Relaxed structures from a DFT study of these cases:
- an O vacancy with added N near the interface of amorphous HfO2 on amorphous InGaZn4O7
- an O vacancy near the interface of amorphous HfO2 on amorphous InGaZn4O7

They can include metastable forms and reference structures, such as a clean host or a free molecule. Learned potentials proposed many of the starting structures, and made any amorphous part.

A periodic cell (Ga11Hf40In11NO156Zn44, charge +3), relaxed in r2SCAN:
263
Lattice="11 0 0 0 11 0 0 0 26.5684" pbc="T T T"
O 4.433 8.606 0.04
O 2.963 6.442 0.606
O 10.947 7.145 0.601
In 1.462 2.604 0.811
O 6.764 9.011 0.922
O 9.705 9.53 0.927
Zn 0.105 10.854 1.048
Zn 7.302 7.149 1.127
O 1.89 10.019 1.162
O 6.157 5.581 1.318
Zn 2.868 8.389 1.315
O 5.17 0.012 1.498
Zn 5.855 1.841 1.458
O 1.248 4.536 1.467
In 7.962 10.557 1.603
Zn 4.378 5.967 1.946
Zn 3.301 0.102 2.031
O 10.807 1.629 1.993
Zn 10.122 7.932 2.218
O 7.735 1.486 2.315
O 2.583 1.881 2.432
Zn 5.506 9.2 2.481
O 5.311 3.309 2.581
O 8.836 4.157 2.685
Zn 6.868 4.388 2.71
Ga 9.245 2.396 2.761
O 8.367 7.28 2.811
O 4.216 7.828 2.77
Zn 1.41 5.194 3.232
O 3.387 5.465 3.623
O 7.002 9.986 3.594
Zn 0.929 1.857 3.659
In 3.663 3.227 3.747
O 0.034 6.487 3.691
O 10.215 9.164 3.946
O 3.931 10.563 3.904
In 8.968 5.718 4.138
Zn 5.713 0.238 4.375
Zn 8.129 8.67 4.433
O 9.886 1.881 4.498
O 1.653 3.518 4.452
Ga 3.645 7.146 4.464
O 2.138 8.331 4.517
O 7.009 4.893 4.643
Zn 10.051 10.948 4.681
Ga 0.358 7.929 4.794
O 1.215 0.308 5.001
O 4.969 2.051 5.019
Ga 2.671 10.038 5.064
Zn 6.284 3.37 5.473
O 8.171 7.211 5.702
O 4.965 7.4 5.713
Zn 0.908 4.649 5.931
O 9.921 4.936 5.887
Zn 9.44 3.043 6.08
Zn 6.434 6.145 6.103
O 8.816 10.45 6.105
O 2.174 6.013 6.413
O 5.922 10.834 6.406
Ga 1.119 1.36 6.542
O 0.001 7.914 6.592
Zn 4.62 1.318 6.764
O 7.658 2.432 6.759
Zn 5.272 8.986 6.772
O 3.215 9.521 6.781
Ga 7.592 0.521 6.941
O 0.321 2.937 6.939
O 5.266 4.498 6.901
O 2.784 1.175 7.321
In 9.352 6.538 7.334
Zn 10.064 9.527 7.284
Zn 3.613 5.275 7.44
O 0.176 0.16 7.63
Zn 1.832 7.548 7.614
O 7.507 5.56 8.054
Ga 2.506 10.456 8.266
In 6.509 3.671 8.442
O 5.143 2.029 8.536
O 6.248 8.344 8.469
Zn 0.525 3.845 8.712
O 10.593 5.547 8.734
O 9.317 8.383 8.729
O 7.627 0.288 8.763
O 2.484 4.102 8.947
O 3.438 6.857 8.872
O 1.489 9.017 8.901
Zn 3.251 2.346 9.158
Ga 0.054 0.905 9.313
Zn 4.484 8.363 9.471
O 4.074 10.268 9.451
Zn 5.668 0.52 9.604
O 1.879 0.833 9.682
In 6.608 6.5 9.701
O 10.486 2.548 9.78
In 7.676 9.372 9.797
O 5.269 4.886 10.116
In 10.861 8.867 10.24
O 10.037 10.815 10.34
In 3.202 5.469 10.436
Zn 8.191 1.347 10.457
O 7.271 3.091 10.451
Ga 10.185 5.85 10.466
O 8.337 6.096 10.922
O 5.811 8.099 11.013
O 3.981 1.988 11.113
O 0.443 7.052 11.081
O 6.802 10.951 11.098
In 2.974 10.902 11.17
Zn 5.503 3.323 11.408
O 8.879 8.83 11.496
Zn 10.707 2.54 11.746
Zn 8.341 4.224 11.659
O 10.355 4.476 11.706
O 1.462 9.703 11.921
O 2.22 4.586 12.134
O 3.628 6.805 12.137
Zn 1.97 7.861 12.134
Zn 9.446 10.559 12.246
O 9.043 1.513 12.32
Zn 2.625 2.697 12.265
Zn 8.352 7.34 12.581
Ga 5.138 7.701 12.7
N 4.455 10.783 12.802
O 1.041 1.707 12.884
Zn 6.482 10.768 12.983
Zn 0.463 5.424 13.067
O 5.167 4.016 13.226
O 6.619 6.923 13.475
O 8.21 4.047 13.592
Zn 3.5 5.09 13.578
O 3.862 0.428 13.675
Zn 1.051 10.772 13.726
O 1.354 7.105 13.789
O 6.544 1.603 13.858
Ga 8.307 2.228 13.921
O 9.588 6.578 13.909
O 10.23 9.915 13.888
Zn 6.549 5.013 14.091
O 3.087 2.81 14.247
O 7.275 9.563 14.232
Zn 10.703 8.078 14.398
O 4.551 8.299 14.427
O 10.984 4.184 14.605
Hf 4.949 2.348 14.861
O 2.264 9.732 14.924
Hf 1.206 2.622 14.955
O 9.363 1.479 15.218
Hf 9.341 5.151 15.386
O 3.172 5.723 15.387
Hf 2.53 7.658 15.379
Hf 8.804 10.34 15.407
Hf 6.628 7.843 15.513
O 0.964 0.817 15.566
Zn 4.188 10.036 15.62
O 7.366 5.887 15.678
O 5.206 3.859 16.076
O 4.778 0.849 16.218
O 8.191 3.689 16.238
O 0.705 7.872 16.195
O 8.472 8.35 16.173
O 7.561 0.467 16.551
O 10.305 9.924 16.627
O 1.967 3.309 16.682
O 5.742 9.247 16.778
Hf 1.333 10.298 16.9
O 5.475 6.69 16.983
O 9.875 6.001 17.117
O 3.04 8.87 17.091
Hf 3.461 4.67 17.179
Hf 8.775 2.05 17.336
Hf 6.735 4.781 17.483
Hf 10.165 8.002 17.553
Hf 5.963 0.184 17.789
O 2.049 0.737 18.015
O 10.305 3.48 17.964
O 3.028 6.338 18.245
Hf 4.536 7.941 18.205
O 10.293 0.994 18.266
Hf 1.004 2.34 18.487
O 7.373 3.017 18.46
O 4.994 4.375 18.523
O 0.464 9.366 18.655
O 7.805 5.931 18.794
O 8.815 8.746 18.943
O 7.676 0.52 19.002
O 2.503 3.846 19.04
O 4.935 9.881 18.995
O 5.125 1.53 19.184
Hf 9.726 5.112 19.191
O 0.281 6.829 19.267
Hf 9.471 10.684 19.647
O 5.7 7.424 19.819
Hf 4.276 3.243 20.1
Hf 1.9 5.671 20.057
Hf 7.756 7.662 20.288
O 0.844 1.896 20.439
O 0.273 4.454 20.383
Hf 1.169 8.806 20.417
Hf 7.381 2.122 20.491
O 8.851 3.723 20.47
Hf 4.449 0.005 20.58
O 2.826 7.567 20.613
O 2.504 10.318 20.602
O 9.182 1.25 20.898
O 9.129 6.425 20.968
O 5.964 3.54 21.094
O 10.988 10.372 21.071
O 3.492 4.894 21.225
O 3.47 1.69 21.261
O 8.449 9.581 21.309
O 6.282 0.536 21.375
Hf 10.362 2.866 21.525
Hf 4.753 7.438 21.679
Hf 1.694 0.72 21.924
O 4.802 9.488 21.897
O 6.805 8.004 22.134
O 0.05 8.055 22.095
O 1.341 5.929 22.286
O 5.746 5.941 22.615
O 7.672 2.509 22.688
Hf 6.71 10.053 22.665
O 1.525 3.103 22.773
Hf 10.046 6.167 22.753
O 10.88 1.122 22.939
Hf 10.004 9.911 22.874
Hf 6.464 4.111 23.05
O 10.255 4.134 23.109
Hf 2.754 4.549 23.112
O 1.683 9.747 23.095
O 3.639 7.418 23.376
O 8.192 5.489 23.537
Hf 1.621 7.704 23.482
O 4.533 3.512 23.602
O 8.348 10.838 23.616
O 9.015 8.071 23.688
O 2.372 1.005 23.882
Hf 7.103 7.13 24.127
O 5.743 0.646 24.223
Hf 0.516 2.402 24.522
O 6.186 8.964 24.471
Hf 7.732 1.506 24.627
O 0.024 6.758 24.589
O 2.431 5.72 24.757
O 10.772 9.73 24.809
Hf 4.083 1.903 24.865
Zn 9.137 4.109 24.877
O 7.166 3.557 25.013
O 9.547 2.114 25.051
Hf 1.883 10.412 25.146
O 5.638 6.094 25.227
O 2.131 8.371 25.337
Hf 3.936 7.114 25.446
O 2.382 3.02 25.487
O 10.988 4.123 25.702
Hf 9.878 8.15 25.717
O 3.715 0.061 25.795
O 8.172 7.133 25.932
Hf 5.602 10.208 26.043
O 0.824 0.952 26.073
O 7.307 0.411 26.309
Zn 5.93 4.403 26.31
O 5.058 2.647 26.413
Hf 1.082 5.689 26.367

A periodic cell (Ga11Hf40In11NO156Zn44, charge +4, net moment 1 μB), relaxed in r2SCAN:
263
Lattice="11 0 0 0 11 0 0 0 26.5684" pbc="T T T"
O 4.42 8.605 0.048
O 2.954 6.445 0.617
O 10.939 7.143 0.605
In 1.416 2.593 0.835
O 6.731 9.006 0.949
O 9.692 9.518 0.927
O 1.887 10.025 1.117
Zn 0.088 10.844 1.054
Zn 7.309 7.16 1.15
O 6.149 5.602 1.345
Zn 2.861 8.392 1.346
O 5.163 0.024 1.494
Zn 5.892 1.821 1.478
O 1.22 4.534 1.472
In 7.956 10.529 1.633
Zn 3.291 0.104 2.032
O 10.785 1.613 2.006
Zn 4.367 5.991 1.974
Zn 10.11 7.921 2.229
O 7.726 1.47 2.329
O 2.567 1.874 2.436
O 5.279 3.311 2.516
Zn 5.48 9.185 2.522
O 8.813 4.149 2.692
Zn 6.845 4.382 2.729
Ga 9.23 2.392 2.788
O 8.356 7.283 2.826
O 4.174 7.826 2.807
Zn 1.389 5.189 3.237
O 3.378 5.444 3.621
O 6.981 9.978 3.602
Zn 0.917 1.849 3.675
In 3.652 3.225 3.742
O 0.022 6.495 3.686
O 10.195 9.175 3.946
O 3.922 10.567 3.9
In 8.955 5.719 4.148
Zn 5.703 0.241 4.385
O 1.641 3.52 4.446
O 9.877 1.881 4.519
Ga 3.583 7.106 4.524
O 2.114 8.345 4.518
Zn 8.123 8.695 4.487
O 6.989 4.883 4.643
Zn 10.038 10.949 4.717
Ga 0.335 7.941 4.791
O 1.207 0.303 5.003
O 4.969 2.07 5.004
Ga 2.668 10.04 5.073
Zn 6.295 3.365 5.512
O 8.156 7.196 5.709
O 4.953 7.389 5.715
Zn 0.926 4.676 5.928
O 9.927 4.942 5.889
Zn 9.451 3.05 6.108
Zn 6.422 6.144 6.108
O 8.755 10.397 6.086
O 2.226 6.063 6.336
O 5.897 10.843 6.4
Ga 1.105 1.368 6.538
O 10.988 7.915 6.588
Zn 4.618 1.335 6.76
O 7.661 2.42 6.775
Zn 5.272 8.979 6.768
O 3.211 9.5 6.791
O 0.354 2.971 6.935
O 5.262 4.498 6.916
Ga 7.573 0.501 6.957
O 2.777 1.152 7.295
In 9.348 6.541 7.344
Zn 10.046 9.526 7.287
Zn 3.622 5.32 7.444
O 0.031 0.241 7.569
Zn 1.853 7.609 7.568
O 7.511 5.543 8.062
Ga 2.539 10.466 8.283
O 6.23 8.353 8.442
O 5.116 2.032 8.547
In 6.501 3.664 8.46
Zn 0.518 3.859 8.715
O 10.611 5.57 8.731
O 9.286 8.387 8.728
O 7.577 0.28 8.781
O 1.42 9.084 8.837
O 3.421 6.902 8.861
O 2.481 4.136 8.95
Zn 3.232 2.376 9.132
Ga -0.001 0.935 9.264
Zn 4.503 8.393 9.487
O 4.019 10.29 9.532
O 1.831 0.889 9.625
Zn 5.615 0.547 9.676
In 6.628 6.489 9.702
O 10.441 2.576 9.764
In 7.637 9.369 9.818
O 5.259 4.883 10.123
In 10.835 8.88 10.215
O 10.012 10.843 10.32
In 3.202 5.518 10.428
Zn 8.2 1.339 10.453
O 7.267 3.085 10.467
Ga 10.223 5.865 10.47
O 8.374 6.093 10.92
O 5.885 8.073 10.971
O 3.978 1.932 11.134
O 0.477 7.083 11.059
O 6.781 10.974 11.134
In 2.852 0.042 11.207
Zn 5.511 3.337 11.426
O 8.893 8.852 11.498
Zn 8.392 4.215 11.629
Zn 10.746 2.536 11.719
O 10.411 4.481 11.699
O 1.408 9.739 11.902
O 3.655 6.874 12.121
Zn 1.969 7.91 12.141
O 2.269 4.625 12.16
Zn 9.514 10.572 12.24
O 9.078 1.524 12.329
Zn 2.679 2.763 12.29
Zn 8.372 7.347 12.569
N 4.288 9.94 12.563
Ga 5.139 7.838 12.692
O 1.098 1.67 12.814
Zn 6.694 10.898 13.014
Zn 0.49 5.419 13.088
O 5.151 4.049 13.239
O 6.625 6.988 13.446
Zn 3.562 5.254 13.533
O 4.596 10.76 13.461
O 8.248 4.087 13.571
Zn 1.051 10.741 13.743
O 1.386 7.107 13.789
O 6.619 1.686 13.851
Ga 8.388 2.279 13.934
O 9.618 6.574 13.898
O 10.229 9.904 13.903
Zn 6.582 5.069 14.015
O 3.151 2.542 14.223
O 7.255 9.585 14.263
Zn 10.727 8.069 14.402
O 0.012 4.141 14.598
O 4.563 8.135 14.558
Hf 5.016 2.385 14.861
Hf 1.262 2.579 14.941
O 2.296 9.713 14.905
O 9.39 1.481 15.236
Hf 9.367 5.145 15.367
O 3.144 5.673 15.383
Hf 2.558 7.634 15.404
Hf 8.811 10.329 15.423
O 0.964 0.789 15.55
Hf 6.62 7.825 15.514
Zn 4.224 10.022 15.524
O 7.377 5.881 15.648
O 4.811 0.832 16.145
O 5.212 3.877 16.091
O 8.203 3.69 16.224
O 0.709 7.893 16.198
O 8.484 8.347 16.177
O 7.573 0.473 16.557
O 1.997 3.269 16.667
O 10.307 9.938 16.654
O 5.748 9.243 16.79
Hf 1.351 10.265 16.887
O 5.512 6.675 17.014
O 9.882 5.994 17.105
O 3.04 8.856 17.102
Hf 3.467 4.653 17.177
Hf 8.791 2.054 17.323
Hf 6.744 4.788 17.469
Hf 10.161 7.998 17.543
Hf 5.956 0.176 17.761
O 2.044 0.715 18.008
O 10.327 3.483 17.956
O 3.026 6.327 18.229
Hf 4.549 7.951 18.198
O 10.287 1.006 18.295
O 7.38 3.009 18.449
Hf 1.011 2.32 18.482
O 5.006 4.37 18.529
O 0.474 9.351 18.655
O 7.823 5.93 18.798
O 7.664 0.497 19.01
O 2.505 3.833 19.035
O 8.825 8.732 18.959
O 4.942 9.879 19
O 5.125 1.525 19.177
Hf 9.743 5.1 19.177
O 0.273 6.809 19.266
Hf 9.464 10.675 19.645
O 5.703 7.413 19.822
Hf 1.904 5.672 20.031
Hf 4.278 3.239 20.088
Hf 7.76 7.632 20.277
O 0.856 1.897 20.449
O 0.279 4.446 20.386
Hf 1.176 8.807 20.41
Hf 7.386 2.11 20.466
O 8.851 3.703 20.461
Hf 4.461 0.002 20.579
O 2.827 7.564 20.602
O 2.513 10.314 20.608
O 9.171 1.234 20.914
O 9.117 6.396 20.998
O 5.967 3.519 21.1
O 10.995 10.374 21.073
O 3.512 4.92 21.204
O 3.477 1.684 21.264
O 8.456 9.572 21.324
O 6.288 0.532 21.387
Hf 10.357 2.854 21.514
Hf 4.755 7.426 21.669
Hf 1.702 0.712 21.917
O 4.808 9.473 21.898
O 6.81 7.986 22.129
O 0.049 8.056 22.094
O 1.33 5.938 22.289
O 5.772 5.931 22.62
Hf 6.724 10.027 22.647
O 7.682 2.508 22.724
O 1.583 3.128 22.823
Hf 10.073 6.157 22.752
Hf 10.013 9.893 22.866
O 10.897 1.137 22.951
Hf 6.446 4.09 23.034
O 10.277 4.122 23.095
Hf 2.782 4.602 23.094
O 1.684 9.752 23.105
O 3.628 7.361 23.365
Hf 1.619 7.715 23.482
O 4.534 3.508 23.609
O 8.198 5.425 23.622
O 8.354 10.811 23.633
O 9.016 8.034 23.681
O 2.393 0.998 23.884
Hf 7.105 7.122 24.123
O 5.742 0.652 24.235
Hf 0.549 2.413 24.523
O 6.188 8.953 24.47
Hf 7.729 1.456 24.631
O 0.034 6.753 24.595
Hf 4.066 1.878 24.823
Zn 9.142 4.088 24.839
O 2.44 5.691 24.783
O 10.774 9.707 24.806
O 9.531 2.162 25.044
O 7.115 3.508 25.06
O 5.635 6.094 25.232
Hf 1.879 10.406 25.171
O 2.143 8.368 25.332
Hf 3.924 7.109 25.456
O 2.43 2.959 25.568
O 0.014 4.109 25.689
Hf 9.872 8.138 25.722
O 3.72 0.074 25.806
O 8.153 7.145 25.942
O 0.788 0.944 26.058
Hf 5.6 10.189 26.057
O 7.316 0.383 26.321
Zn 5.96 4.472 26.336
O 5.191 2.667 26.388
Hf 1.083 5.69 26.381

A periodic cell (Ga11Hf40In11NO156Zn44, charge +1, net moment 2 μB), relaxed in r2SCAN:
263
Lattice="11 0 0 0 11 0 0 0 26.5684" pbc="T T T"
O 4.401 8.617 0.125
O 10.952 7.119 0.554
O 2.961 6.471 0.651
In 1.468 2.524 0.851
O 6.778 8.972 0.915
O 9.716 9.495 0.883
Zn 7.333 7.11 1.109
Zn 0.147 10.793 1.051
O 6.173 5.549 1.318
Zn 5.896 1.802 1.443
Zn 2.864 8.369 1.427
O 1.873 9.975 1.417
O 1.288 4.486 1.479
O 5.178 10.983 1.52
In 7.987 10.517 1.587
O 10.848 1.576 2.027
Zn 4.417 6 1.965
Zn 3.327 0.063 2.13
Zn 10.153 7.918 2.178
O 7.786 1.444 2.315
O 2.618 1.855 2.477
Zn 5.535 9.148 2.495
O 5.382 3.248 2.594
O 8.889 4.124 2.675
Zn 6.915 4.364 2.699
Ga 9.287 2.361 2.777
O 8.411 7.249 2.788
O 4.24 7.801 2.858
Zn 1.456 5.175 3.229
O 3.436 5.422 3.615
O 7.039 9.955 3.587
Zn 0.972 1.831 3.712
In 3.718 3.209 3.747
O 0.092 6.501 3.655
O 10.234 9.171 3.92
O 3.979 10.57 3.991
In 9.035 5.698 4.123
Zn 5.775 0.225 4.39
O 1.702 3.517 4.447
Zn 8.183 8.657 4.43
O 9.932 1.871 4.521
O 2.173 8.339 4.545
O 7.083 4.863 4.632
Ga 3.624 7.062 4.569
Zn 10.096 10.935 4.725
Ga 0.385 7.95 4.766
O 5.015 2.047 5.04
O 1.25 0.289 5.074
Ga 2.715 10.023 5.137
Zn 6.348 3.35 5.475
O 8.254 7.187 5.676
O 5.029 7.37 5.716
Zn 1.024 4.676 5.924
O 10.028 4.946 5.869
Zn 9.534 3.055 6.109
Zn 6.512 6.132 6.086
O 8.876 10.405 6.141
O 2.34 6.076 6.295
O 5.986 10.836 6.405
Ga 1.163 1.343 6.622
O 0.071 7.929 6.572
Zn 5.337 8.975 6.747
Zn 4.657 1.296 6.776
O 7.744 2.405 6.769
O 0.433 2.978 6.929
O 5.339 4.494 6.886
O 3.257 9.479 6.852
Ga 7.661 0.489 6.975
In 9.456 6.559 7.323
O 2.831 1.133 7.388
Zn 10.175 9.546 7.365
Zn 3.698 5.298 7.461
Zn 1.964 7.643 7.549
O 0.114 0.266 7.701
O 7.632 5.492 7.972
O 6.335 8.331 8.349
In 6.575 3.627 8.416
Ga 2.628 10.446 8.418
O 5.203 2.01 8.529
Zn 0.633 3.875 8.708
O 10.697 5.571 8.728
O 7.654 0.249 8.804
O 3.496 6.9 8.847
O 9.384 8.374 8.758
O 1.453 9.065 8.85
O 2.593 4.141 8.9
Zn 3.299 2.352 9.189
Ga 0.193 0.917 9.425
Zn 4.627 8.366 9.454
O 4.168 10.258 9.515
Zn 5.716 0.5 9.609
In 6.735 6.428 9.587
O 2.007 0.78 9.808
O 10.659 2.594 9.806
In 7.684 9.31 9.817
O 5.332 4.874 10.035
In 10.926 8.924 10.307
O 7.346 3.102 10.428
In 3.284 5.518 10.429
O 10.077 10.866 10.389
Zn 8.212 1.331 10.483
Ga 10.291 5.891 10.464
O 8.437 6.098 10.875
O 6.063 7.937 10.856
O 4.015 2.103 11.084
O 0.529 7.101 11.098
O 6.811 10.976 11.166
Zn 5.56 3.36 11.374
In 3.218 0.036 11.469
O 8.92 8.849 11.503
Zn 8.419 4.248 11.634
O 10.424 4.525 11.722
Zn 10.77 2.595 11.762
O 1.55 9.782 11.937
O 2.262 4.651 12.091
O 3.723 6.853 12.124
Zn 2.074 7.945 12.172
N 4.697 9.651 12.218
O 9.092 1.589 12.311
Zn 2.67 2.762 12.303
Zn 9.366 10.605 12.251
Zn 8.337 7.341 12.54
Ga 5.211 7.86 12.608
O 1.07 1.758 12.916
Zn 6.156 10.906 13.021
Zn 0.518 5.484 13.082
O 5.162 4.035 13.178
O 4.171 0.622 13.48
O 6.596 7.005 13.457
O 8.221 4.123 13.569
Zn 3.515 5.144 13.579
Zn 1.008 10.809 13.694
O 1.393 7.145 13.79
O 6.621 1.687 13.851
Ga 8.351 2.301 13.906
O 9.594 6.639 13.877
O 10.176 9.96 13.88
Zn 6.518 5.062 14.03
O 3.02 2.985 14.282
O 7.088 9.664 14.28
Zn 10.738 8.129 14.359
O 10.961 4.237 14.624
O 4.507 8.272 14.641
Hf 4.893 2.283 14.734
O 2.178 9.722 14.901
Hf 1.171 2.659 14.97
Zn 4.078 10.27 14.96
O 9.373 1.528 15.217
Hf 9.307 5.235 15.35
O 3.11 5.723 15.395
Hf 2.569 7.693 15.432
Hf 8.715 10.342 15.371
Hf 6.517 7.862 15.536
O 0.987 0.836 15.573
O 7.298 5.906 15.643
O 5.138 3.815 16.036
O 4.749 0.789 16.137
O 8.451 8.363 16.09
O 8.21 3.744 16.228
O 0.657 7.934 16.179
O 7.53 0.499 16.539
O 10.237 9.988 16.617
O 1.896 3.3 16.75
Hf 1.295 10.277 16.879
O 5.372 6.62 16.985
O 5.837 9.157 16.97
Hf 3.404 4.664 17.146
O 9.824 6.032 17.113
O 2.929 8.82 17.169
Hf 8.746 2.067 17.263
Hf 6.641 4.737 17.402
Hf 10.096 8.034 17.485
Hf 5.874 0.116 17.722
O 1.961 0.704 18.064
O 10.28 3.527 18.064
Hf 4.48 7.958 18.198
O 10.198 1.032 18.291
O 2.969 6.278 18.279
O 7.273 2.917 18.362
Hf 0.936 2.317 18.506
O 4.91 4.305 18.501
O 7.71 5.852 18.745
O 0.336 9.389 18.659
O 8.736 8.695 18.904
O 7.547 0.362 19
O 4.776 9.897 18.998
O 5.111 1.514 19.223
O 2.345 3.839 19.16
Hf 9.599 5.13 19.192
O 0.261 6.827 19.283
Hf 9.386 10.621 19.587
O 5.641 7.427 19.829
Hf 4.205 3.251 20.095
Hf 1.838 5.689 20.085
Hf 7.672 7.698 20.299
Hf 7.241 2.027 20.366
O 8.685 3.667 20.402
Hf 1.093 8.805 20.396
O 0.677 2.012 20.503
O 2.761 7.58 20.602
O 2.414 10.334 20.577
Hf 4.375 10.994 20.583
O 10.986 4.678 20.727
O 9.025 1.152 20.854
O 9 6.419 20.94
O 5.906 3.455 21.109
O 10.901 10.37 21.064
O 3.356 1.695 21.199
O 3.556 4.992 21.189
O 8.374 9.532 21.281
O 6.191 0.528 21.431
Hf 10.071 2.767 21.563
Hf 4.7 7.397 21.676
Hf 1.604 0.739 21.867
O 4.719 9.461 21.905
O 10.972 8.002 22.057
O 6.722 8 22.156
O 1.408 5.952 22.312
Hf 10.215 5.917 22.493
O 5.744 5.901 22.636
O 7.824 2.539 22.657
Hf 6.611 10.047 22.725
O 10.851 1.17 22.945
O 1.718 3.237 22.938
Hf 9.905 9.882 22.86
Hf 6.539 4.087 22.99
O 1.639 9.736 23.023
Hf 2.936 4.668 23.14
O 10.301 3.963 23.202
O 8.274 5.498 23.446
O 3.575 7.308 23.364
Hf 1.546 7.719 23.472
O 4.618 3.493 23.633
O 8.297 10.899 23.558
O 2.373 0.997 23.807
O 8.85 8.273 23.778
Hf 7.116 7.09 24.102
O 5.731 0.601 24.232
Hf 0.538 2.473 24.502
O 10.956 6.73 24.475
O 6.071 8.901 24.504
Hf 7.755 1.515 24.655
O 2.452 5.687 24.846
O 10.782 9.692 24.755
Hf 4.07 1.895 24.865
Zn 9.141 4.151 24.906
O 7.188 3.585 24.977
Hf 1.851 10.435 25.037
O 9.546 2.105 25.1
O 5.607 6.114 25.249
O 2.144 8.409 25.297
Hf 3.917 7.159 25.47
O 2.4 2.931 25.587
O 10.984 4.116 25.741
Hf 9.853 8.11 25.651
O 3.675 0.04 25.781
O 8.188 7.016 25.914
O 0.815 0.899 26.058
Hf 5.569 10.19 26.064
O 7.299 0.387 26.311
Zn 5.915 4.405 26.273
O 5.12 2.609 26.387
Hf 1.096 5.649 26.408
